Relaxed crystal structures

VFe15P64 (C2), relaxed in r2SCAN:
{"group": "C2", "cell": {"a": 11.099, "b": 20.496, "c": 11.44, "beta": 118.9}, "sites": [["V", "2a", 0, 0, 0], ["Fe", "2a", 0, 0.5021, 0], ["Fe", "2b", 0, 0.1756, 0.5], ["Fe", "2b", 0, 0.6756, 0.5], ["Fe", "4c", 0.1215, 0.425, 0.7481], ["Fe", "4c", 0.1252, 0.2527, 0.2496], ["Fe", "4c", 0.1253, 0.7515, 0.2497], ["Fe", "4c", 0.125, 0.9245, 0.7476], ["Fe", "4c", 0.2494, 0.6758, 0.9992], ["Fe", "4c", 0.2499, 0.5023, 0.4999], ["P", "4c", 0.0128, 0.9977, 0.41], ["P", "4c", 0.0138, 0.4976, 0.4107], ["P", "4c", 0.0236, 0.4298, 0.1606], ["P", "4c", 0.0242, 0.9259, 0.17], ["P", "4c", 0.0257, 0.3473, 0.6053], ["P", "4c", 0.0262, 0.8473, 0.6052], ["P", "4c", 0.0485, 0.5795, 0.1442], ["P", "4c", 0.0506, 0.0843, 0.1514], ["P", "4c", 0.0794, 0.3299, 0.1057], ["P", "4c", 0.0796, 0.8287, 0.1066], ["P", "4c", 0.0973, 0.5983, 0.6437], ["P", "4c", 0.0982, 0.0983, 0.6446], ["P", "4c", 0.1034, 0.6797, 0.0896], ["P", "4c", 0.1038, 0.1818, 0.09], ["P", "4c", 0.1123, 0.248, 0.8407], ["P", "4c", 0.1116, 0.7477, 0.8401], ["P", "4c", 0.1377, 0.2473, 0.6604], ["P", "4c", 0.1378, 0.7476, 0.6601], ["P", "4c", 0.1466, 0.6803, 0.4089], ["P", "4c", 0.148, 0.5988, 0.8546], ["P", "4c", 0.1485, 0.181, 0.4119], ["P", "4c", 0.1508, 0.0988, 0.8561], ["P", "4c", 0.1709, 0.3291, 0.3937], ["P", "4c", 0.1724, 0.8283, 0.3958], ["P", "4c", 0.205, 0.5795, 0.3556], ["P", "4c", 0.2063, 0.0811, 0.3595], ["P", "4c", 0.2233, 0.3487, 0.8939], ["P", "4c", 0.2233, 0.8481, 0.8941], ["P", "4c", 0.2283, 0.4297, 0.3408], ["P", "4c", 0.2304, 0.9287, 0.3432], ["P", "4c", 0.2372, 0.4976, 0.0898], ["P", "4c", 0.2498, 0.4992, 0.9024]]}

WFe15P64 (P1), relaxed in r2SCAN:
{"group": "P1", "cell": {"a": 11.075, "b": 11.421, "c": 11.682, "alpha": 76.75, "beta": 61.58, "gamma": 61.32}, "sites": [["W", "1a", 0.3216, 0.2416, 0.326], ["Fe", "1a", 0.5378, 0.5008, 0.1725], ["Fe", "1a", 0.9609, 0.4993, 0.8285], ["Fe", "1a", 0.1636, 0.7506, 0.6729], ["Fe", "1a", 0.5861, 0.75, 0.3268], ["Fe", "1a", 0.7902, -0.0003, 0.1722], ["Fe", "1a", 0.2108, -0.0001, 0.8298], ["Fe", "1a", 0.4131, 0.2499, 0.6746], ["Fe", "1a", 0.8357, 0.2529, 0.3271], ["Fe", "1a", 0.0323, 0.5053, 0.1709], ["Fe", "1a", 0.4625, 0.4993, 0.8256], ["Fe", "1a", 0.6636, 0.7503, 0.6739], ["Fe", "1a", 0.0863, 0.7495, 0.3269], ["Fe", "1a", 0.2912, -0.0038, 0.1701], ["Fe", "1a", 0.7147, -0.0005, 0.8227], ["Fe", "1a", 0.9137, 0.2511, 0.6728], ["P", "1a", 0.5823, 0.1575, 0.3178], ["P", "1a", 0.1796, 0.5919, 0.1802], ["P", "1a", 0.3876, 0.4136, 0.1774], ["P", "1a", 0.6028, 0.3406, 0.318], ["P", "1a", 0.7675, 0.1441, 0.0182], ["P", "1a", 0.0523, 0.607, 0.4847], ["P", "1a", 0.2036, 0.3967, 0.4909], ["P", "1a", 0.7134, 0.3558, 0.0185], ["P", "1a", 0.2028, 0.4096, 0.8189], ["P", "1a", 0.8064, 0.8405, 0.6819], ["P", "1a", 0.0102, 0.6612, 0.6833], ["P", "1a", 0.2293, 0.5903, 0.8165], ["P", "1a", 0.3891, 0.3945, 0.5205], ["P", "1a", 0.6847, 0.8534, 0.977], ["P", "1a", 0.839, 0.6438, 0.9794], ["P", "1a", 0.3377, 0.6058, 0.5189], ["P", "1a", 0.8255, 0.6626, 0.3172], ["P", "1a", 0.4439, 0.0775, 0.1669], ["P", "1a", 0.6432, 0.9046, 0.177], ["P", "1a", 0.854, 0.8406, 0.3177], ["P", "1a", 0.0166, 0.6469, 0.015], ["P", "1a", 0.3088, 0.0948, 0.4984], ["P", "1a", 0.4654, 0.8874, 0.4874], ["P", "1a", 0.9645, 0.8568, 0.0167], ["P", "1a", 0.4533, 0.9098, 0.8181], ["P", "1a", 0.0535, 0.3397, 0.6873], ["P", "1a", 0.2597, 0.1609, 0.69], ["P", "1a", 0.4802, 0.0901, 0.8172], ["P", "1a", 0.6441, 0.894, 0.5195], ["P", "1a", 0.9291, 0.3558, 0.9822], ["P", "1a", 0.0878, 0.1442, 0.9833], ["P", "1a", 0.5898, 0.1065, 0.5191], ["P", "1a", 0.0867, 0.1589, 0.3173], ["P", "1a", 0.6792, 0.5915, 0.1814], ["P", "1a", 0.8834, 0.4126, 0.1807], ["P", "1a", 0.0837, 0.3581, 0.3154], ["P", "1a", 0.2673, 0.1443, 0.0189], ["P", "1a", 0.5525, 0.6064, 0.4823], ["P", "1a", 0.7073, 0.3957, 0.4833], ["P", "1a", 0.2127, 0.3569, 0.0197], ["P", "1a", 0.7028, 0.4097, 0.8175], ["P", "1a", 0.3073, 0.8369, 0.6854], ["P", "1a", 0.5121, 0.6585, 0.684], ["P", "1a", 0.7293, 0.5896, 0.8177], ["P", "1a", 0.8837, 0.3972, 0.5207], ["P", "1a", 0.1799, 0.8555, 0.982], ["P", "1a", 0.3377, 0.6445, 0.9802], ["P", "1a", 0.8362, 0.6071, 0.5195], ["P", "1a", 0.3275, 0.6598, 0.3181], ["P", "1a", 0.9324, 0.0904, 0.1827], ["P", "1a", 0.1368, 0.909, 0.1823], ["P", "1a", 0.3542, 0.8399, 0.3172], ["P", "1a", 0.5174, 0.6436, 0.0175], ["P", "1a", 0.8071, 0.1065, 0.4805], ["P", "1a", 0.9646, 0.8947, 0.4802], ["P", "1a", 0.4659, 0.8542, 0.0165], ["P", "1a", 0.9544, 0.9109, 0.8157], ["P", "1a", 0.5551, 0.3393, 0.6825], ["P", "1a", 0.7637, 0.16, 0.68], ["P", "1a", 0.9791, 0.091, 0.8182], ["P", "1a", 0.1427, 0.8956, 0.5183], ["P", "1a", 0.431, 0.3553, 0.9793], ["P", "1a", 0.5927, 0.1433, 0.9752], ["P", "1a", 0.0929, 0.1075, 0.5205]]}

WFe15P64 (P1), relaxed in r2SCANh:
{"group": "P1", "cell": {"a": 11.054, "b": 11.391, "c": 11.656, "alpha": 76.77, "beta": 61.58, "gamma": 61.35}, "sites": [["W", "1a", 0.3204, 0.2411, 0.326], ["Fe", "1a", 0.5379, 0.5005, 0.1722], ["Fe", "1a", 0.9609, 0.4992, 0.8288], ["Fe", "1a", 0.164, 0.7504, 0.6725], ["Fe", "1a", 0.5861, 0.7498, 0.3272], ["Fe", "1a", 0.7905, -0.0004, 0.1717], ["Fe", "1a", 0.2109, -0.0001, 0.8302], ["Fe", "1a", 0.4134, 0.2499, 0.6742], ["Fe", "1a", 0.8352, 0.2533, 0.3273], ["Fe", "1a", 0.0325, 0.5052, 0.1706], ["Fe", "1a", 0.4624, 0.4992, 0.8259], ["Fe", "1a", 0.664, 0.7502, 0.6735], ["Fe", "1a", 0.0862, 0.7495, 0.3271], ["Fe", "1a", 0.2923, -0.0038, 0.1698], ["Fe", "1a", 0.715, -0.0007, 0.8229], ["Fe", "1a", 0.9138, 0.2511, 0.6727], ["P", "1a", 0.5823, 0.1575, 0.3182], ["P", "1a", 0.1806, 0.5919, 0.1794], ["P", "1a", 0.3871, 0.4129, 0.1766], ["P", "1a", 0.6018, 0.3406, 0.3186], ["P", "1a", 0.7681, 0.1441, 0.0176], ["P", "1a", 0.0524, 0.6066, 0.4849], ["P", "1a", 0.2036, 0.3962, 0.4911], ["P", "1a", 0.7137, 0.3556, 0.0181], ["P", "1a", 0.2032, 0.4095, 0.8195], ["P", "1a", 0.8076, 0.8404, 0.6811], ["P", "1a", 0.0103, 0.6609, 0.6826], ["P", "1a", 0.2285, 0.5903, 0.8172], ["P", "1a", 0.3896, 0.3944, 0.5199], ["P", "1a", 0.6849, 0.8532, 0.9772], ["P", "1a", 0.8389, 0.6435, 0.9798], ["P", "1a", 0.3379, 0.6057, 0.5184], ["P", "1a", 0.8258, 0.6625, 0.318], ["P", "1a", 0.4458, 0.0772, 0.1657], ["P", "1a", 0.6437, 0.9042, 0.1763], ["P", "1a", 0.8532, 0.8407, 0.3184], ["P", "1a", 0.0169, 0.6469, 0.0147], ["P", "1a", 0.3081, 0.0946, 0.4989], ["P", "1a", 0.4653, 0.8875, 0.4877], ["P", "1a", 0.9649, 0.8567, 0.0163], ["P", "1a", 0.4538, 0.9097, 0.8187], ["P", "1a", 0.0543, 0.3395, 0.687], ["P", "1a", 0.2597, 0.1609, 0.6895], ["P", "1a", 0.4795, 0.0902, 0.8179], ["P", "1a", 0.6444, 0.894, 0.5192], ["P", "1a", 0.9291, 0.3556, 0.9825], ["P", "1a", 0.0878, 0.1442, 0.9837], ["P", "1a", 0.59, 0.1064, 0.5188], ["P", "1a", 0.0898, 0.1586, 0.3191], ["P", "1a", 0.6801, 0.5915, 0.1807], ["P", "1a", 0.8832, 0.4126, 0.1802], ["P", "1a", 0.0826, 0.3594, 0.3163], ["P", "1a", 0.2679, 0.1443, 0.0185], ["P", "1a", 0.5525, 0.6063, 0.4828], ["P", "1a", 0.7071, 0.3958, 0.4838], ["P", "1a", 0.213, 0.3567, 0.0193], ["P", "1a", 0.7032, 0.4096, 0.8183], ["P", "1a", 0.3084, 0.8368, 0.6848], ["P", "1a", 0.5121, 0.6582, 0.6833], ["P", "1a", 0.7285, 0.5896, 0.8184], ["P", "1a", 0.8837, 0.3974, 0.5207], ["P", "1a", 0.1801, 0.8555, 0.9823], ["P", "1a", 0.3376, 0.6446, 0.9804], ["P", "1a", 0.8363, 0.6071, 0.5192], ["P", "1a", 0.3278, 0.6596, 0.3187], ["P", "1a", 0.9335, 0.0905, 0.182], ["P", "1a", 0.1368, 0.909, 0.1818], ["P", "1a", 0.3537, 0.8398, 0.3179], ["P", "1a", 0.5177, 0.6435, 0.0172], ["P", "1a", 0.807, 0.1063, 0.4809], ["P", "1a", 0.9644, 0.8946, 0.4807], ["P", "1a", 0.4665, 0.854, 0.0161], ["P", "1a", 0.955, 0.9107, 0.8163], ["P", "1a", 0.5561, 0.3391, 0.682], ["P", "1a", 0.7637, 0.1598, 0.6793], ["P", "1a", 0.9785, 0.091, 0.8189], ["P", "1a", 0.1429, 0.8955, 0.5181], ["P", "1a", 0.431, 0.3551, 0.9795], ["P", "1a", 0.593, 0.1433, 0.9751], ["P", "1a", 0.0934, 0.107, 0.521]]}

Fe15NiP64 (C2), relaxed in r2SCAN:
{"group": "C2", "cell": {"a": 11.081, "b": 20.446, "c": 11.414, "beta": 118.88}, "sites": [["Fe", "2a", 0, 0, 0], ["Fe", "2a", 0, 0.5001, 0], ["Fe", "2b", 0, 0.3265, 0.5], ["Fe", "4c", 0.1231, 0.2498, 0.249], ["Fe", "4c", 0.1252, 0.0766, 0.7497], ["Fe", "4c", 0.1251, 0.5763, 0.7495], ["Fe", "4c", 0.1249, 0.7496, 0.2498], ["Fe", "4c", 0.2499, 0.3266, 0.9998], ["Fe", "4c", 0.2498, 0.5001, 0.4993], ["Ni", "2b", 0, 0.8242, 0.5], ["P", "4c", 0.0131, 0.8221, 0.9099], ["P", "4c", 0.0135, 0.3222, 0.9103], ["P", "4c", 0.023, 0.2542, 0.6602], ["P", "4c", 0.0232, 0.752, 0.6641], ["P", "4c", 0.0259, 0.1721, 0.1055], ["P", "4c", 0.0265, 0.6723, 0.1057], ["P", "4c", 0.0485, 0.4042, 0.6443], ["P", "4c", 0.0492, 0.9053, 0.6478], ["P", "4c", 0.0793, 0.1539, 0.6057], ["P", "4c", 0.0794, 0.6536, 0.6061], ["P", "4c", 0.0975, 0.9226, 0.1446], ["P", "4c", 0.0976, 0.4227, 0.1438], ["P", "4c", 0.1036, 0.0047, 0.5902], ["P", "4c", 0.1036, 0.5044, 0.5895], ["P", "4c", 0.1121, 0.0722, 0.3406], ["P", "4c", 0.1117, 0.5721, 0.34], ["P", "4c", 0.1378, 0.0718, 0.1602], ["P", "4c", 0.1379, 0.572, 0.1599], ["P", "4c", 0.1468, 0.5047, 0.9092], ["P", "4c", 0.1479, 0.005, 0.9111], ["P", "4c", 0.1481, 0.4231, 0.3547], ["P", "4c", 0.1506, 0.9229, 0.3564], ["P", "4c", 0.1713, 0.1535, 0.8941], ["P", "4c", 0.1714, 0.6535, 0.8945], ["P", "4c", 0.2052, 0.404, 0.8556], ["P", "4c", 0.2051, 0.9046, 0.8577], ["P", "4c", 0.2231, 0.1729, 0.3939], ["P", "4c", 0.2234, 0.6725, 0.3944], ["P", "4c", 0.2283, 0.2542, 0.8404], ["P", "4c", 0.229, 0.754, 0.8413], ["P", "4c", 0.2377, 0.3223, 0.5894], ["P", "4c", 0.2468, 0.824, 0.5964]]}

ZrFe15P64 (C2), relaxed in r2SCAN:
{"group": "C2", "cell": {"a": 11.134, "b": 20.594, "c": 11.478, "beta": 118.79}, "sites": [["Zr", "2a", 0, -0.0046, 0], ["Fe", "2a", 0, 0.5026, 0], ["Fe", "2b", 0, 0.1754, 0.5], ["Fe", "2b", 0, 0.6756, 0.5], ["Fe", "4c", 0.1189, 0.4246, 0.7464], ["Fe", "4c", 0.1252, 0.2535, 0.249], ["Fe", "4c", 0.1256, 0.7508, 0.2494], ["Fe", "4c", 0.1252, 0.9235, 0.7443], ["Fe", "4c", 0.2493, 0.6759, 0.9989], ["Fe", "4c", 0.2496, 0.5024, 0.4996], ["P", "4c", 0.0126, 0.9978, 0.4103], ["P", "4c", 0.0147, 0.4977, 0.4116], ["P", "4c", 0.0252, 0.4296, 0.1612], ["P", "4c", 0.0262, 0.9212, 0.1827], ["P", "4c", 0.0251, 0.3463, 0.6048], ["P", "4c", 0.0258, 0.8462, 0.6044], ["P", "4c", 0.0517, 0.58, 0.1444], ["P", "4c", 0.0564, 0.0886, 0.1556], ["P", "4c", 0.0794, 0.3303, 0.1056], ["P", "4c", 0.0805, 0.8278, 0.107], ["P", "4c", 0.0961, 0.5986, 0.6432], ["P", "4c", 0.0976, 0.0983, 0.6451], ["P", "4c", 0.1039, 0.6797, 0.0891], ["P", "4c", 0.1044, 0.1838, 0.0893], ["P", "4c", 0.1123, 0.2484, 0.8411], ["P", "4c", 0.1114, 0.7477, 0.8401], ["P", "4c", 0.1375, 0.2468, 0.661], ["P", "4c", 0.1378, 0.7474, 0.6605], ["P", "4c", 0.1465, 0.6805, 0.4082], ["P", "4c", 0.1435, 0.6, 0.8533], ["P", "4c", 0.1499, 0.1817, 0.4135], ["P", "4c", 0.1481, 0.0993, 0.8566], ["P", "4c", 0.1704, 0.3286, 0.393], ["P", "4c", 0.1744, 0.8271, 0.3978], ["P", "4c", 0.2064, 0.5796, 0.3555], ["P", "4c", 0.2082, 0.0826, 0.362], ["P", "4c", 0.2235, 0.3491, 0.894], ["P", "4c", 0.2239, 0.8481, 0.8939], ["P", "4c", 0.228, 0.4295, 0.3417], ["P", "4c", 0.2334, 0.9273, 0.3476], ["P", "4c", 0.239, 0.4979, 0.0903], ["P", "4c", 0.2366, 0.5006, 0.8949]]}

CrFe15P64 (C2), relaxed in r2SCAN:
{"group": "C2", "cell": {"a": 11.079, "b": 20.487, "c": 11.419, "beta": 118.88}, "sites": [["Cr", "2a", 0, 0, 0], ["Fe", "2a", 0, 0.5007, 0], ["Fe", "2b", 0, 0.174, 0.5], ["Fe", "2b", 0, 0.6743, 0.5], ["Fe", "4c", 0.1228, 0.4238, 0.7486], ["Fe", "4c", 0.1252, 0.2513, 0.25], ["Fe", "4c", 0.1253, 0.7499, 0.2501], ["Fe", "4c", 0.125, 0.9236, 0.7489], ["Fe", "4c", 0.2499, 0.0008, 0.5], ["Fe", "4c", 0.2498, 0.6743, 0.9998], ["P", "4c", 0.0129, 0.9962, 0.4098], ["P", "4c", 0.0137, 0.4963, 0.4105], ["P", "4c", 0.0233, 0.4283, 0.1604], ["P", "4c", 0.0235, 0.9262, 0.1653], ["P", "4c", 0.026, 0.3462, 0.6054], ["P", "4c", 0.0264, 0.8463, 0.6056], ["P", "4c", 0.0476, 0.578, 0.1441], ["P", "4c", 0.0509, 0.0807, 0.1485], ["P", "4c", 0.0794, 0.3283, 0.1058], ["P", "4c", 0.0792, 0.8269, 0.1061], ["P", "4c", 0.0975, 0.597, 0.6435], ["P", "4c", 0.0977, 0.0967, 0.6447], ["P", "4c", 0.1034, 0.1801, 0.0899], ["P", "4c", 0.1033, 0.6784, 0.0899], ["P", "4c", 0.112, 0.2465, 0.8403], ["P", "4c", 0.1117, 0.7463, 0.8401], ["P", "4c", 0.1378, 0.2459, 0.6601], ["P", "4c", 0.1379, 0.7463, 0.66], ["P", "4c", 0.1467, 0.6788, 0.4093], ["P", "4c", 0.1482, 0.1792, 0.4113], ["P", "4c", 0.1492, 0.5977, 0.8548], ["P", "4c", 0.1505, 0.0969, 0.8568], ["P", "4c", 0.1711, 0.3279, 0.3942], ["P", "4c", 0.1717, 0.8274, 0.3948], ["P", "4c", 0.2049, 0.5781, 0.3555], ["P", "4c", 0.2056, 0.0795, 0.3585], ["P", "4c", 0.2233, 0.8467, 0.8943], ["P", "4c", 0.2236, 0.3469, 0.8939], ["P", "4c", 0.2284, 0.4284, 0.3406], ["P", "4c", 0.2291, 0.9279, 0.3417], ["P", "4c", 0.2375, 0.4963, 0.0901], ["P", "4c", 0.2479, 0.9976, 0.0965]]}

MnFe15P64 (C2), relaxed in r2SCAN:
{"group": "C2", "cell": {"a": 11.062, "b": 20.45, "c": 11.408, "beta": 118.89}, "sites": [["Mn", "2a", 0, 0, 0], ["Fe", "2a", 0, 0.5002, 0], ["Fe", "2b", 0, 0.1736, 0.5], ["Fe", "2b", 0, 0.6738, 0.5], ["Fe", "4c", 0.1237, 0.4235, 0.749], ["Fe", "4c", 0.1251, 0.2506, 0.2499], ["Fe", "4c", 0.1252, 0.7498, 0.25], ["Fe", "4c", 0.1247, 0.9234, 0.7495], ["Fe", "4c", 0.2498, 0.0002, 0.4998], ["Fe", "4c", 0.25, 0.1737, 0.0001], ["P", "4c", 0.0135, 0.4958, 0.4103], ["P", "4c", 0.013, 0.9958, 0.4098], ["P", "4c", 0.0228, 0.4281, 0.1602], ["P", "4c", 0.0231, 0.9264, 0.1622], ["P", "4c", 0.0263, 0.3459, 0.6055], ["P", "4c", 0.0265, 0.8461, 0.6057], ["P", "4c", 0.047, 0.5777, 0.1444], ["P", "4c", 0.0491, 0.0795, 0.145], ["P", "4c", 0.0793, 0.3278, 0.1058], ["P", "4c", 0.0792, 0.827, 0.1059], ["P", "4c", 0.098, 0.0963, 0.6445], ["P", "4c", 0.0976, 0.5965, 0.6439], ["P", "4c", 0.1033, 0.1791, 0.0899], ["P", "4c", 0.1033, 0.6779, 0.09], ["P", "4c", 0.112, 0.2459, 0.8403], ["P", "4c", 0.1118, 0.7458, 0.8402], ["P", "4c", 0.1378, 0.2456, 0.66], ["P", "4c", 0.1379, 0.7459, 0.6599], ["P", "4c", 0.1475, 0.1784, 0.4104], ["P", "4c", 0.1469, 0.6782, 0.4097], ["P", "4c", 0.1503, 0.0964, 0.8562], ["P", "4c", 0.1502, 0.5965, 0.8554], ["P", "4c", 0.171, 0.3275, 0.3942], ["P", "4c", 0.1714, 0.8272, 0.3946], ["P", "4c", 0.2048, 0.0783, 0.3565], ["P", "4c", 0.2047, 0.5776, 0.3559], ["P", "4c", 0.2232, 0.3464, 0.8939], ["P", "4c", 0.2232, 0.8463, 0.8943], ["P", "4c", 0.2284, 0.4281, 0.3404], ["P", "4c", 0.2289, 0.9276, 0.3411], ["P", "4c", 0.2382, 0.4957, 0.0899], ["P", "4c", 0.2412, 0.9958, 0.094]]}

TiFe15P64 (C2), relaxed in r2SCAN:
{"group": "C2", "cell": {"a": 11.106, "b": 20.536, "c": 11.445, "beta": 118.81}, "sites": [["Ti", "2a", 0, 0, 0], ["Fe", "2a", 0, 0.5034, 0], ["Fe", "2b", 0, 0.1766, 0.5], ["Fe", "2b", 0, 0.6767, 0.5], ["Fe", "4c", 0.1203, 0.4259, 0.7472], ["Fe", "4c", 0.1253, 0.2542, 0.2494], ["Fe", "4c", 0.1255, 0.7523, 0.2496], ["Fe", "4c", 0.1249, 0.9253, 0.7466], ["Fe", "4c", 0.25, 0.0035, 0.5], ["Fe", "4c", 0.2495, 0.6769, 0.9991], ["P", "4c", 0.0128, 0.9988, 0.41], ["P", "4c", 0.0143, 0.4988, 0.4111], ["P", "4c", 0.0245, 0.4308, 0.1609], ["P", "4c", 0.0254, 0.348, 0.605], ["P", "4c", 0.0249, 0.9252, 0.1735], ["P", "4c", 0.0261, 0.8481, 0.605], ["P", "4c", 0.0498, 0.5808, 0.1443], ["P", "4c", 0.054, 0.0871, 0.1522], ["P", "4c", 0.0795, 0.3312, 0.1057], ["P", "4c", 0.0799, 0.8293, 0.1066], ["P", "4c", 0.0966, 0.5996, 0.6435], ["P", "4c", 0.0978, 0.0994, 0.6449], ["P", "4c", 0.1041, 0.1839, 0.0897], ["P", "4c", 0.1037, 0.6807, 0.0894], ["P", "4c", 0.1114, 0.7488, 0.8401], ["P", "4c", 0.1123, 0.2493, 0.8409], ["P", "4c", 0.1376, 0.2481, 0.6606], ["P", "4c", 0.1378, 0.7487, 0.6602], ["P", "4c", 0.1463, 0.6003, 0.8542], ["P", "4c", 0.1466, 0.6815, 0.4087], ["P", "4c", 0.1492, 0.1, 0.8566], ["P", "4c", 0.1491, 0.1824, 0.4125], ["P", "4c", 0.1709, 0.3301, 0.3936], ["P", "4c", 0.173, 0.8291, 0.3963], ["P", "4c", 0.2057, 0.5807, 0.3557], ["P", "4c", 0.207, 0.0829, 0.3602], ["P", "4c", 0.2232, 0.3499, 0.8938], ["P", "4c", 0.2234, 0.8493, 0.8941], ["P", "4c", 0.2284, 0.4308, 0.3412], ["P", "4c", 0.2312, 0.9293, 0.3445], ["P", "4c", 0.2387, 0.4988, 0.0899], ["P", "4c", 0.245, 0.5005, 0.8986]]}

Fe15CoP64 (C2), relaxed in r2SCAN:
{"group": "C2", "cell": {"a": 11.08, "b": 20.405, "c": 11.398, "beta": 118.92}, "sites": [["Fe", "2a", 0, 0, 0], ["Fe", "2a", 0, 0.5001, 0], ["Fe", "2b", 0, 0.3267, 0.5], ["Fe", "4c", 0.1239, 0.25, 0.2494], ["Fe", "4c", 0.1251, 0.0763, 0.7498], ["Fe", "4c", 0.1251, 0.5767, 0.7498], ["Fe", "4c", 0.1249, 0.7502, 0.2508], ["Fe", "4c", 0.25, 0.0002, 0.5005], ["Fe", "4c", 0.2499, 0.8265, 1], ["Co", "2b", 0, 0.8252, 0.5], ["P", "4c", 0.0135, 0.3222, 0.9101], ["P", "4c", 0.0133, 0.8222, 0.9099], ["P", "4c", 0.0225, 0.2545, 0.66], ["P", "4c", 0.0223, 0.7537, 0.661], ["P", "4c", 0.0261, 0.1724, 0.1057], ["P", "4c", 0.0267, 0.6728, 0.1059], ["P", "4c", 0.0473, 0.9038, 0.645], ["P", "4c", 0.0479, 0.4046, 0.6443], ["P", "4c", 0.0792, 0.1539, 0.6057], ["P", "4c", 0.0795, 0.654, 0.6057], ["P", "4c", 0.0975, 0.4227, 0.1441], ["P", "4c", 0.0976, 0.9226, 0.1445], ["P", "4c", 0.1035, 0.0042, 0.5897], ["P", "4c", 0.1037, 0.5046, 0.5896], ["P", "4c", 0.1121, 0.0721, 0.3404], ["P", "4c", 0.1118, 0.5722, 0.3401], ["P", "4c", 0.1379, 0.0721, 0.16], ["P", "4c", 0.1379, 0.5721, 0.1598], ["P", "4c", 0.1468, 0.0043, 0.9098], ["P", "4c", 0.1472, 0.5044, 0.9099], ["P", "4c", 0.1489, 0.4228, 0.3551], ["P", "4c", 0.1515, 0.9227, 0.3566], ["P", "4c", 0.1713, 0.1538, 0.8942], ["P", "4c", 0.1708, 0.654, 0.8942], ["P", "4c", 0.205, 0.4041, 0.8556], ["P", "4c", 0.2053, 0.9038, 0.8561], ["P", "4c", 0.2228, 0.1729, 0.394], ["P", "4c", 0.2236, 0.6726, 0.3945], ["P", "4c", 0.2282, 0.2544, 0.84], ["P", "4c", 0.2287, 0.7546, 0.8405], ["P", "4c", 0.2371, 0.3225, 0.5891], ["P", "4c", 0.2425, 0.8237, 0.5945]]}

ReFe15P64 (C2), relaxed in r2SCAN:
{"group": "C2", "cell": {"a": 11.088, "b": 20.506, "c": 11.435, "beta": 118.92}, "sites": [["Re", "2a", 0, 0, 0], ["Fe", "2a", 0, 0.5003, 0], ["Fe", "2b", 0, 0.1736, 0.5], ["Fe", "2b", 0, 0.6737, 0.5], ["Fe", "4c", 0.1222, 0.423, 0.7486], ["Fe", "4c", 0.1251, 0.2511, 0.2498], ["Fe", "4c", 0.1251, 0.7493, 0.2499], ["Fe", "4c", 0.125, 0.9228, 0.7481], ["Fe", "4c", 0.25, 0.0003, 0.4999], ["Fe", "4c", 0.2498, 0.6737, 0.9996], ["P", "4c", 0.0127, 0.9958, 0.4099], ["P", "4c", 0.0136, 0.4956, 0.4106], ["P", "4c", 0.0234, 0.4278, 0.1606], ["P", "4c", 0.0236, 0.9244, 0.1668], ["P", "4c", 0.0261, 0.3454, 0.6053], ["P", "4c", 0.0263, 0.8456, 0.6054], ["P", "4c", 0.0477, 0.5777, 0.1444], ["P", "4c", 0.0492, 0.083, 0.1504], ["P", "4c", 0.0794, 0.328, 0.1058], ["P", "4c", 0.0792, 0.8261, 0.1061], ["P", "4c", 0.0973, 0.5964, 0.6439], ["P", "4c", 0.0988, 0.0964, 0.6442], ["P", "4c", 0.1032, 0.1801, 0.0899], ["P", "4c", 0.1033, 0.6777, 0.0899], ["P", "4c", 0.1122, 0.2461, 0.8404], ["P", "4c", 0.1117, 0.7456, 0.84], ["P", "4c", 0.1378, 0.2453, 0.6602], ["P", "4c", 0.1379, 0.7458, 0.66], ["P", "4c", 0.1464, 0.6783, 0.4092], ["P", "4c", 0.1485, 0.1788, 0.4116], ["P", "4c", 0.1492, 0.5964, 0.8552], ["P", "4c", 0.1515, 0.097, 0.8551], ["P", "4c", 0.1708, 0.3274, 0.3941], ["P", "4c", 0.1721, 0.8266, 0.3953], ["P", "4c", 0.2045, 0.5776, 0.356], ["P", "4c", 0.2059, 0.0793, 0.3588], ["P", "4c", 0.2235, 0.3464, 0.8939], ["P", "4c", 0.2233, 0.8462, 0.8942], ["P", "4c", 0.2283, 0.4279, 0.3409], ["P", "4c", 0.23, 0.9267, 0.3426], ["P", "4c", 0.2373, 0.4954, 0.0908], ["P", "4c", 0.2464, 0.9955, 0.0954]]}

Fe15RuP64 (C2), relaxed in r2SCAN:
{"group": "C2", "cell": {"a": 11.084, "b": 20.466, "c": 11.43, "beta": 118.98}, "sites": [["Fe", "2a", 0, 0, 0], ["Fe", "2a", 0, 0.5, 0], ["Fe", "2b", 0, 0.3264, 0.5], ["Fe", "4c", 0.1233, 0.2496, 0.2492], ["Fe", "4c", 0.125, 0.077, 0.7498], ["Fe", "4c", 0.1251, 0.576, 0.7499], ["Fe", "4c", 0.1249, 0.7494, 0.2489], ["Fe", "4c", 0.2499, 0.3265, 0.9999], ["Fe", "4c", 0.2496, 0.5, 0.4996], ["Ru", "2b", 0, 0.8266, 0.5], ["P", "4c", 0.0133, 0.322, 0.9103], ["P", "4c", 0.0128, 0.822, 0.9099], ["P", "4c", 0.0227, 0.2542, 0.6602], ["P", "4c", 0.0236, 0.7518, 0.6652], ["P", "4c", 0.0263, 0.1721, 0.1055], ["P", "4c", 0.0263, 0.6721, 0.1055], ["P", "4c", 0.0467, 0.4038, 0.6442], ["P", "4c", 0.0467, 0.9077, 0.6495], ["P", "4c", 0.0792, 0.1541, 0.6058], ["P", "4c", 0.0793, 0.6531, 0.6061], ["P", "4c", 0.098, 0.4226, 0.144], ["P", "4c", 0.0989, 0.9227, 0.144], ["P", "4c", 0.1031, 0.0054, 0.5902], ["P", "4c", 0.1031, 0.5042, 0.5899], ["P", "4c", 0.1122, 0.0722, 0.3403], ["P", "4c", 0.1119, 0.572, 0.34], ["P", "4c", 0.1378, 0.0718, 0.1601], ["P", "4c", 0.1379, 0.5721, 0.16], ["P", "4c", 0.1465, 0.5045, 0.9093], ["P", "4c", 0.148, 0.0049, 0.9112], ["P", "4c", 0.1503, 0.4227, 0.3553], ["P", "4c", 0.1526, 0.9231, 0.3552], ["P", "4c", 0.1707, 0.1537, 0.894], ["P", "4c", 0.1717, 0.6532, 0.895], ["P", "4c", 0.2042, 0.4038, 0.8558], ["P", "4c", 0.2053, 0.9049, 0.8581], ["P", "4c", 0.2234, 0.1727, 0.3941], ["P", "4c", 0.2234, 0.6725, 0.3942], ["P", "4c", 0.2282, 0.2542, 0.8405], ["P", "4c", 0.2296, 0.7535, 0.8418], ["P", "4c", 0.2364, 0.3218, 0.5903], ["P", "4c", 0.244, 0.8222, 0.5929]]}
